Relaxed surfaces of Y8Ge3Te4Se (R-3m)

Miller indices refer to the conventional cell with roughly a = 8.5 Å, c = 21.2 Å. A slab's termination, or an adsorbate's site, needn't be the most stable one. Unless it was free, the lattice is the bulk crystal's, which may come from another functional.

A (01-12) slab (6 Ge, 2 Se, 8 Te and 16 Y atoms), relaxed in RPBE with the first 16 atoms held:
32
Lattice="8.547 0 0 0 8.687 0 0 0 24.7128" pbc="T T F"
Te 2.126 6.594 6.378
Te 6.421 6.594 6.378
Ge 2.128 2.245 6.466
Ge 6.419 2.245 6.466
Y 0 4.197 6.581
Y 4.273 4.188 6.577
Y 4.273 0.246 6.728
Y 0 0.281 6.706
Y 2.194 2.149 9.418
Y 6.353 2.149 9.418
Se 0 0.139 9.569
Ge 4.273 0.139 9.569
Te 0 4.482 9.569
Te 4.273 4.482 9.569
Y 2.194 6.816 9.721
Y 6.353 6.816 9.721
Y 4.273 0.008 12.543
Te 2.137 2.369 12.536
Te 6.41 2.369 12.536
Ge 2.135 6.725 12.596
Ge 6.412 6.725 12.596
Y 0 8.669 12.615
Y 0 4.748 12.739
Y 4.273 4.775 12.686
Y 2.084 6.609 15.396
Y 6.463 6.609 15.396
Y 2.05 2.612 15.508
Y 6.497 2.612 15.508
Se 4.273 4.571 15.706
Ge 0 4.585 15.779
Te 0 0.261 15.897
Te 4.273 0.278 15.885

A (01-12) slab (6 Ge, 2 Se, 8 Te and 16 Y atoms), relaxed in RPBE with the first 16 atoms held:
32
Lattice="8.547 0 0 0 8.687 0 0 0 24.7128" pbc="T T F"
Te 0 0.27 6.323
Te 4.273 0.287 6.315
Ge 0 4.601 6.415
Se 4.273 4.59 6.489
Y 2.051 2.626 6.643
Y 6.496 2.626 6.643
Y 2.084 6.627 6.804
Y 6.463 6.627 6.804
Y 0 4.731 9.474
Y 4.273 4.77 9.528
Te 2.137 2.38 9.598
Te 6.41 2.38 9.598
Ge 2.137 6.724 9.598
Ge 6.41 6.724 9.598
Y 4.273 0.03 9.721
Y 0 8.677 9.668
Y 2.193 6.818 12.534
Y 6.354 6.818 12.534
Se 0 0.133 12.61
Ge 4.273 0.139 12.611
Te 0 4.493 12.572
Te 4.273 4.49 12.597
Y 2.194 2.147 12.791
Y 6.353 2.147 12.791
Y 0 0.292 15.479
Y 4.273 0.259 15.461
Y 0 4.207 15.576
Y 4.273 4.198 15.596
Ge 2.126 2.255 15.73
Ge 6.421 2.255 15.73
Te 2.124 6.602 15.827
Te 6.423 6.602 15.827

A (01-12) slab with N added as an adsorbate (6 Ge, 1 N, 2 Se, 8 Te and 16 Y atoms), relaxed in RPBE with the first 16 atoms held:
33
Lattice="8.547 0 0 0 8.687 0 0 0 24.7128" pbc="T T F"
Te 2.126 6.594 6.378
Te 6.421 6.594 6.378
Ge 2.128 2.245 6.466
Ge 6.419 2.245 6.466
Y 0 4.197 6.581
Y 4.273 4.188 6.577
Y 4.273 0.246 6.728
Y 0 0.281 6.706
Y 2.194 2.149 9.418
Y 6.353 2.149 9.418
Se 0 0.139 9.569
Ge 4.273 0.139 9.569
Te 0 4.482 9.569
Te 4.273 4.482 9.569
Y 2.194 6.816 9.721
Y 6.353 6.816 9.721
Y 4.273 0.023 12.544
Te 2.128 2.351 12.608
Te 6.417 2.351 12.608
Ge 2.143 6.697 12.585
Ge 6.402 6.697 12.585
Y 0 8.64 12.603
Y -0.001 4.707 12.691
Y 4.273 4.73 12.681
Y 2.222 6.659 15.382
Y 6.324 6.659 15.382
Y 1.844 2.649 15.748
Y 6.701 2.649 15.748
Se 4.273 4.555 15.716
Te -0.001 0.061 15.765
Ge -0.001 4.883 15.784
Te 4.273 0.319 15.923
N 8.546 3.149 16.686

A (01-12) slab with N added as an adsorbate (6 Ge, 1 N, 2 Se, 8 Te and 16 Y atoms), relaxed in RPBE with the first 16 atoms held:
33
Lattice="8.547 0 0 0 8.687 0 0 0 24.7128" pbc="T T F"
Te 0 0.27 6.323
Te 4.273 0.287 6.315
Ge 0 4.601 6.415
Se 4.273 4.59 6.489
Y 2.051 2.626 6.643
Y 6.496 2.626 6.643
Y 2.084 6.627 6.804
Y 6.463 6.627 6.804
Y 0 4.731 9.474
Y 4.273 4.77 9.528
Te 2.137 2.38 9.598
Te 6.41 2.38 9.598
Ge 2.137 6.724 9.598
Ge 6.41 6.724 9.598
Y 4.273 0.03 9.721
Y 0 8.677 9.668
Y 6.354 6.811 12.535
Y 2.191 6.852 12.53
Ge 4.284 0.165 12.587
Se 8.531 0.163 12.582
Te 0.011 4.501 12.623
Y 2.197 2.157 12.725
Te 4.254 4.503 12.66
Y 6.351 2.199 12.836
Y 4.405 0.22 15.445
Y 8.373 0.249 15.454
Ge 6.405 2.278 15.742
Te 2.1 6.828 15.665
Ge 2.118 1.945 15.801
Y 0.172 4.176 15.755
Y 4.065 4.172 15.785
Te 6.407 6.516 15.852
N 2.114 3.707 16.55

A (01-12) slab with N added as an adsorbate (6 Ge, 1 N, 2 Se, 8 Te and 16 Y atoms), relaxed in RPBE with the first 16 atoms held:
33
Lattice="8.547 0 0 0 8.687 0 0 0 24.7128" pbc="T T F"
Te 2.126 6.594 6.378
Te 6.421 6.594 6.378
Ge 2.128 2.245 6.466
Ge 6.419 2.245 6.466
Y 0 4.197 6.581
Y 4.273 4.188 6.577
Y 4.273 0.246 6.728
Y 0 0.281 6.706
Y 2.194 2.149 9.418
Y 6.353 2.149 9.418
Se 0 0.139 9.569
Ge 4.273 0.139 9.569
Te 0 4.482 9.569
Te 4.273 4.482 9.569
Y 2.194 6.816 9.721
Y 6.353 6.816 9.721
Ge 2.05 6.785 12.484
Y 4.277 0.024 12.566
Te 2.168 2.327 12.618
Ge 6.41 6.656 12.601
Te 6.393 2.361 12.718
Y 4.192 4.834 12.704
Y 8.541 4.659 12.785
Y 8.489 8.642 12.8
N 3.954 5.083 14.872
Y 2.264 6.547 15.299
Y 5.958 5.959 15.606
Y 3.117 3.24 15.746
Ge 0.358 4.34 15.651
Te 4.326 0.161 15.785
Y 6.974 2.282 15.921
Te 8.371 8.338 15.928
Se 5.324 3.82 17.503

A (01-12) slab with N added as an adsorbate (6 Ge, 1 N, 2 Se, 8 Te and 16 Y atoms), relaxed in RPBE with the first 16 atoms held:
33
Lattice="8.547 0 0 0 8.687 0 0 0 24.7128" pbc="T T F"
Te 2.126 6.594 6.378
Te 6.421 6.594 6.378
Ge 2.128 2.245 6.466
Ge 6.419 2.245 6.466
Y 0 4.197 6.581
Y 4.273 4.188 6.577
Y 4.273 0.246 6.728
Y 0 0.281 6.706
Y 2.194 2.149 9.418
Y 6.353 2.149 9.418
Se 0 0.139 9.569
Ge 4.273 0.139 9.569
Te 0 4.482 9.569
Te 4.273 4.482 9.569
Y 2.194 6.816 9.721
Y 6.353 6.816 9.721
Y 4.274 0.033 12.538
Te 2.119 2.374 12.55
Te 6.428 2.374 12.55
Ge 2.181 6.743 12.58
Ge 6.366 6.743 12.58
Y 0 8.677 12.625
Y 4.274 4.779 12.677
Y 0 4.79 12.972
N 0 5.865 14.919
Y 1.984 6.532 15.425
Y 6.563 6.532 15.425
Y 2.166 2.484 15.529
Y 6.381 2.484 15.529
Se 4.273 4.524 15.674
Te 4.273 0.197 15.943
Te 0 0.329 16.035
Ge 0 4.262 16.114

A (01-12) slab (6 Ge, 2 Se, 8 Te and 16 Y atoms), relaxed in r2SCAN+rVV10 with the first 16 atoms held:
32
Lattice="8.4294 0 0 0 8.5621 0 0 0 24.5718" pbc="T T F"
Y 4.215 0.026 10.678
Y 0 8.553 10.728
Te 2.107 2.338 10.797
Te 6.322 2.338 10.797
Ge 2.107 6.619 10.797
Ge 6.322 6.619 10.797
Y 0 4.65 10.916
Y 4.215 4.685 10.866
Y 2.055 6.53 13.656
Y 6.375 6.53 13.656
Te 0 0.263 13.8
Te 4.215 0.263 13.8
Ge 0 4.544 13.8
Se 4.215 4.544 13.8
Y 2.055 2.559 13.944
Y 6.375 2.559 13.944
Te 0 4.405 7.572
Te 4.215 4.421 7.586
Se 0 0.161 7.743
Ge 4.215 0.152 7.678
Y 2.185 2.105 7.862
Y 6.245 2.105 7.862
Y 2.156 6.712 8.029
Y 6.274 6.712 8.029
Y 0 4.437 16.617
Y 4.215 4.406 16.643
Y 0 0.542 16.771
Y 4.215 0.534 16.77
Ge 2.117 2.464 16.842
Ge 6.313 2.464 16.842
Te 2.118 6.741 16.936
Te 6.312 6.741 16.936

A (12-35) slab (15 Ge, 5 Se, 20 Te and 40 Y atoms), relaxed in r2SCAN+rVV10 with the first 28 atoms held:
80
Lattice="8.5621 0 0 4.1494 21.9128 0 0 0 27.7405" pbc="T T F"
Y 6.53 2.878 12.033
Y 8.553 13.763 12.091
Y 2.559 2.799 12.31
Y 4.65 13.711 12.271
Ge 4.544 4.814 12.734
Te 8.825 4.814 12.734
Ge 6.619 15.771 12.734
Te 10.9 15.771 12.734
Y 6.53 6.83 13.159
Y 8.588 17.83 13.198
Y 2.559 6.751 13.436
Y 4.685 17.778 13.378
Se 4.544 8.867 13.89
Te 8.825 8.867 13.89
Ge 6.619 19.824 13.89
Te 10.9 19.824 13.89
Y 6.53 10.984 14.343
Y 8.553 21.869 14.401
Y 2.559 10.905 14.62
Y 4.65 21.818 14.581
Ge 2.47 1.964 15.045
Te 6.751 1.964 15.045
Ge 4.544 12.921 15.045
Te 8.825 12.921 15.045
Y 4.438 4.024 15.508
Y 6.53 14.936 15.47
Y 9.098 3.972 15.689
Y 11.121 14.857 15.746
Y 8.762 19.879 7.841
Te 6.45 21.609 8.036
Ge 10.754 21.63 8.137
Y 8.557 1.643 8.778
Y 4.647 1.631 8.905
Te 2.341 3.692 9.143
Y 6.672 12.901 9.099
Te 4.384 14.655 9.069
Se 8.697 14.677 9.247
Ge 6.626 3.668 9.253
Y 8.553 5.642 9.891
Y 10.692 16.626 9.941
Y 4.656 5.605 10.038
Y 6.656 16.583 10.107
Te 2.353 7.711 10.275
Ge 6.627 7.716 10.349
Te 4.412 18.619 10.294
Ge 8.704 18.605 10.332
Y 10.73 20.647 10.811
Y 8.602 9.627 11.05
Y 6.669 20.557 11.088
Y 4.649 9.603 11.165
Te 2.344 11.697 11.493
Ge 6.625 11.677 11.522
Te 0.276 0.762 11.636
Se 4.534 0.757 11.623
Te 6.745 6.021 16.135
Ge 2.483 6.023 16.167
Se 4.538 16.999 16.206
Te 8.817 16.997 16.278
Y 6.559 19.127 16.569
Y 11.093 19.089 16.73
Y 4.442 8.061 16.765
Y 9.035 8.004 16.941
Ge 2.471 10.081 17.425
Te 6.744 10.083 17.403
Ge 4.521 20.96 17.502
Te 8.817 20.969 17.565
Y 2.369 1.127 17.688
Y 4.502 12.154 17.735
Y 6.988 1.063 17.84
Y 9.075 12.14 17.891
Se 8.93 3.097 18.529
Ge 11.049 14.085 18.54
Te 6.803 14.113 18.622
Te 4.687 3.051 18.706
Y 2.414 5.212 18.838
Y 4.477 15.816 18.765
Y 6.986 5.223 18.996
Ge 8.968 7.023 19.689
Te 4.726 7.104 19.818
Y 2.384 8.836 19.92

A (12-35) slab (15 Ge, 5 Se, 20 Te and 40 Y atoms), relaxed in r2SCAN+rVV10 with the first 28 atoms held:
80
Lattice="8.5621 0 0 4.1494 21.9128 0 0 0 26.6719" pbc="T T F"
Te 0.263 0.761 11.579
Se 4.544 0.761 11.579
Te 2.338 11.717 11.579
Ge 6.619 11.717 11.579
Y 6.53 2.878 12.033
Y 8.553 13.763 12.091
Y 2.559 2.799 12.31
Y 4.65 13.711 12.271
Ge 4.544 4.814 12.734
Te 8.825 4.814 12.734
Ge 6.619 15.771 12.734
Te 10.9 15.771 12.734
Y 6.53 6.83 13.159
Y 8.588 17.83 13.198
Y 2.559 6.751 13.436
Y 4.685 17.778 13.378
Se 4.544 8.867 13.89
Te 8.825 8.867 13.89
Ge 6.619 19.824 13.89
Te 10.9 19.824 13.89
Y 6.53 10.984 14.343
Y 8.553 21.869 14.401
Y 2.559 10.905 14.62
Y 4.65 21.818 14.581
Ge 2.47 1.964 15.045
Te 6.751 1.964 15.045
Ge 4.544 12.921 15.045
Te 8.825 12.921 15.045
Y 6.7 8.869 7.842
Y 8.754 19.854 7.822
Te 4.365 10.606 7.935
Te 6.449 21.592 8.011
Ge 8.682 10.675 8.057
Ge 10.749 21.603 8.113
Y 8.546 1.628 8.732
Y 10.653 12.488 8.725
Y 4.651 1.615 8.87
Y 6.685 12.495 8.911
Te 4.4 14.646 9.041
Te 2.34 3.665 9.128
Ge 6.625 3.666 9.218
Se 8.722 14.61 9.219
Y 8.589 5.602 9.894
Y 10.705 16.609 9.936
Y 4.622 5.57 10.044
Y 6.676 16.543 10.097
Te 4.429 18.598 10.289
Ge 8.7 18.585 10.319
Te 2.358 7.651 10.377
Ge 6.622 7.654 10.351
Y 8.619 9.725 10.823
Y 10.731 20.631 10.791
Y 4.657 9.667 11.002
Y 6.673 20.547 11.079
Y 6.56 14.952 15.517
Y 4.458 4.026 15.558
Y 9.059 3.97 15.692
Y 11.088 14.868 15.775
Se 4.543 16.988 16.214
Ge 2.457 6.045 16.265
Te 6.746 6.047 16.295
Te 8.817 17.001 16.283
Y 4.437 8.123 16.614
Y 6.559 19.115 16.563
Y 9.057 8.111 16.733
Y 11.101 19.075 16.726
Ge 2.469 10.028 17.418
Te 6.746 10.026 17.5
Ge 4.524 20.938 17.491
Te 8.832 20.945 17.56
Y 2.388 1.085 17.676
Y 4.468 12.124 17.737
Y 7 1.036 17.84
Y 9.115 12.1 17.903
Se 8.947 3.02 18.51
Ge 11.047 14.081 18.532
Te 6.8 14.075 18.634
Te 4.697 3.017 18.707
Y 2.423 4.783 18.677
Y 4.486 15.792 18.773

A (12-32) slab (12 Ge, 4 Se, 16 Te and 32 Y atoms), relaxed in r2SCAN+rVV10 with the first 32 atoms held:
64
Lattice="12.0152 0 0 5.7262 13.5141 0 0 0 24.8051" pbc="T T F"
Y 14.905 7.938 10.32
Y 6.108 1.216 10.386
Te 2.957 1.376 10.384
Ge 8.964 1.376 10.384
Y 11.821 1.536 10.381
Se 5.82 8.133 10.384
Te 11.828 8.133 10.384
Y 8.75 8.328 10.448
Y 12.022 5.315 11.621
Ge 2.863 5.443 11.718
Te 8.871 5.443 11.718
Y 8.852 12.039 11.666
Te 5.726 12.2 11.718
Ge 11.734 12.2 11.718
Y 5.72 5.57 11.816
Y 14.615 12.36 11.771
Y 8.991 2.557 12.989
Te 5.914 2.752 13.053
Se 11.921 2.752 13.053
Y 2.837 2.947 13.117
Y 5.92 9.349 13.056
Ge 8.777 9.509 13.053
Te 14.784 9.509 13.053
Y 11.633 9.67 13.051
Y 2.939 6.658 14.335
Y 11.834 13.448 14.291
Te 2.957 0.062 14.388
Ge 8.964 0.062 14.388
Ge 5.82 6.819 14.388
Te 11.828 6.819 14.388
Y 8.701 6.979 14.441
Y 11.821 0.189 14.485
Te 5.727 13.466 7.531
Te 8.857 6.714 7.579
Ge 2.916 6.742 7.685
Se 11.739 13.435 7.713
Y 12.051 6.492 7.883
Y 8.821 13.231 7.929
Y 5.7 6.69 7.985
Y 14.648 13.487 8.05
Te 5.921 3.958 8.97
Ge 11.911 4.025 9.034
Te 14.776 10.734 8.951
Ge 8.752 10.767 8.972
Y 9.068 4.035 9.148
Y 5.919 10.832 9.129
Y 2.792 4.298 9.169
Y 11.634 11.005 9.242
Y 12.004 3.908 15.63
Y 5.72 4.176 15.626
Y 8.788 10.649 15.572
Y 14.67 10.959 15.593
Ge 2.862 4.167 15.738
Se 11.744 10.943 15.717
Te 8.88 4.204 15.764
Te 5.726 10.974 15.832
Y 9.063 1.475 16.781
Y 5.931 8.211 16.782
Y 2.738 1.706 16.891
Y 11.576 8.45 16.858
Ge 11.898 1.497 17.047
Ge 8.801 8.287 17.098
Te 5.905 1.459 17.188
Te 14.723 8.331 17.212

A (11-26) slab (12 Ge, 4 Se, 16 Te and 32 Y atoms), relaxed in r2SCAN+rVV10 with the first 24 atoms held:
64
Lattice="12.0152 0 0 -5.9138 13.3489 0 0 0 26.2375" pbc="T T F"
Y 3.163 4.063 11.544
Y 0.181 10.793 11.544
Ge 0.281 4.117 11.704
Te 6.289 4.117 11.704
Ge -2.676 10.791 11.704
Te 3.332 10.791 11.704
Y 9.415 4.171 11.864
Y 6.483 10.79 11.864
Y 3.212 0.059 12.861
Y 0.181 6.701 12.929
Se 0.281 0.125 13.055
Te 6.289 0.125 13.055
Ge -2.676 6.799 13.055
Te 3.332 6.799 13.055
Y 9.366 0.19 13.25
Y 6.483 6.898 13.182
Y 0.181 2.808 14.246
Y -2.751 9.427 14.246
Te 3.332 2.807 14.407
Ge 9.34 2.807 14.407
Te 0.375 9.481 14.407
Ge 6.383 9.481 14.407
Y 6.483 2.806 14.567
Y 3.501 9.536 14.567
Se 6.076 2.946 7.725
Y 3.405 2.975 8.011
Te 9.325 5.546 8.853
Ge 3.223 5.568 8.899
Te 6.287 12.181 8.871
Y 6.157 5.385 9.039
Ge 0.338 12.064 8.955
Y 3.12 12.246 9.143
Y 0.34 5.524 9.332
Y -2.577 12.193 9.289
Y 6.143 1.319 10.106
Te 6.283 8.187 10.215
Ge 3.238 1.443 10.323
Te 9.287 1.537 10.312
Y 3.204 7.95 10.355
Se 0.305 8.11 10.38
Y 0.36 1.463 10.541
Y -2.649 8.082 10.618
Y 9.31 5.454 15.662
Y 6.308 12.021 15.718
Te 0.388 5.509 15.76
Se 6.386 5.51 15.816
Te -2.577 12.151 15.79
Ge 3.414 12.197 15.753
Y 0.539 12.263 15.841
Y 3.468 5.53 16.083
Y 9.266 1.532 16.889
Y 6.321 8.306 16.935
Y 0.537 8.253 17.048
Te 0.371 1.376 17.132
Ge 6.381 1.425 17.133
Y 3.525 1.572 17.115
Ge 3.372 8.132 17.181
Te -2.558 8.163 17.195
Y 3.425 10.711 18.103
Y 6.285 3.934 18.221
Y 0.608 3.999 18.313
Ge 3.398 4.048 18.52
Te 9.425 4.11 18.625
Te 6.314 10.816 18.59

A (01-15) slab (9 Ge, 3 Se, 12 Te and 24 Y atoms), relaxed in r2SCAN+rVV10 with the first 20 atoms held:
48
Lattice="8.4294 0 0 4.2147 14.059 0 0 0 28.1023" pbc="T T F"
Y 2.055 5.728 12.026
Y 6.375 5.728 12.026
Y 8.429 12.94 12.403
Y 4.215 12.993 12.373
Ge 2.107 0.712 13.137
Ge 6.322 0.712 13.137
Te 4.215 7.741 13.137
Te 8.429 7.741 13.137
Y 4.215 2.49 13.901
Y 8.429 2.543 13.87
Y 6.375 9.755 14.247
Y 10.484 9.755 14.247
Te 2.107 4.583 14.966
Te 6.322 4.583 14.966
Se 4.215 11.612 14.966
Ge 8.429 11.612 14.966
Y 6.375 13.469 15.684
Y 10.484 13.469 15.684
Y 8.429 6.675 16.031
Y 4.215 6.623 16.061
Te 6.219 3.18 7.748
Y 8.277 5.247 8.855
Y 4.324 5.288 8.883
Ge 10.525 7.021 9.372
Ge 6.301 7.134 9.475
Y 8.444 8.783 10.343
Y 4.168 8.789 10.358
Y 6.372 2.121 10.6
Y 2.048 2.063 10.726
Te 10.539 10.997 11.14
Te 6.307 10.977 11.17
Ge 8.441 3.874 11.31
Se 4.206 3.869 11.354
Ge 6.316 8.401 16.738
Ge 10.532 8.492 16.772
Te 4.235 1.347 16.926
Te 8.396 1.38 16.902
Y 8.29 10.23 17.646
Y 2.184 3.49 17.715
Y 6.244 3.505 17.703
Y 4.334 10.157 17.704
Te 6.254 12.287 18.515
Ge 4.207 5.165 18.637
Se 8.43 5.185 18.577
Y 6.266 7.165 19.331
Y 10.578 7.201 19.296
Te 8.422 8.93 20.411
Te 4.203 8.993 20.473

A (01-18) slab (15 Ge, 5 Se, 20 Te and 40 Y atoms), relaxed in r2SCAN+rVV10 with the first 48 atoms held:
80
Lattice="8.4294 0 0 0 20.7023 0 0 0 31.4462" pbc="T T F"
Y 2.055 5.187 12.411
Y 6.375 5.187 12.411
Ge 2.107 0.054 12.618
Ge 6.322 0.054 12.618
Te 2.107 10.406 12.618
Te 6.322 10.406 12.618
Y 2.16 15.624 12.825
Y 6.269 15.624 12.825
Y 0 1.727 13.664
Y 4.215 1.669 13.684
Te 0 6.973 13.86
Te 4.215 6.973 13.86
Se 0 17.325 13.86
Ge 4.215 17.325 13.86
Y 4.215 12.277 14.036
Y 0 12.22 14.056
Y 2.16 19.025 14.895
Y 6.269 19.025 14.895
Te 2.107 3.541 15.102
Te 6.322 3.541 15.102
Ge 2.107 13.892 15.102
Ge 6.322 13.892 15.102
Y 2.055 8.759 15.309
Y 6.375 8.759 15.309
Y 4.215 15.565 16.148
Y 0 15.507 16.168
Te 0 0.109 16.344
Te 4.215 0.109 16.344
Ge 0 10.46 16.344
Se 4.215 10.46 16.344
Y 0 5.413 16.52
Y 4.215 5.356 16.54
Y 2.055 12.161 17.379
Y 6.375 12.161 17.379
Ge 2.107 7.028 17.586
Ge 6.322 7.028 17.586
Te 2.107 17.379 17.586
Te 6.322 17.379 17.586
Y 2.16 1.895 17.793
Y 6.269 1.895 17.793
Y 0 8.7 18.632
Y 4.215 8.643 18.652
Se 0 3.596 18.828
Ge 4.215 3.596 18.828
Te 0 13.947 18.828
Te 4.215 13.947 18.828
Y 0 19.193 19.025
Y 4.215 19.251 19.004
Te 6.176 3.589 7.717
Te 0.075 0.081 8.845
Y 8.259 5.317 9.185
Y 4.317 5.369 9.225
Ge 2.081 6.938 10.056
Ge 6.297 7.037 10.191
Te 2.034 17.251 10.25
Y 6.501 1.833 10.257
Y 1.943 1.754 10.43
Se 4.2 3.452 11.348
Y 0.005 8.517 11.328
Y 4.174 8.526 11.328
Ge 0.013 3.52 11.38
Te 4.309 13.919 11.426
Y 0.086 19.202 11.461
Y 4.088 19.021 11.647
Y 6.377 5.339 19.767
Y 2.043 5.238 19.941
Ge 2.105 0.119 20.032
Te 6.176 10.441 19.953
Ge 6.333 0.217 20.127
Y 2.023 15.83 20.064
Y 6.417 15.829 20.084
Y 0.135 1.791 21.029
Y 4.08 1.765 21.206
Te 8.366 7.007 21.228
Se 4.224 17.287 21.242
Ge 0.006 17.331 21.435
Y 2.213 19.039 22.187
Y 6.234 19.068 22.19
Te 1.995 3.551 22.526
Te 4.218 20.595 23.787
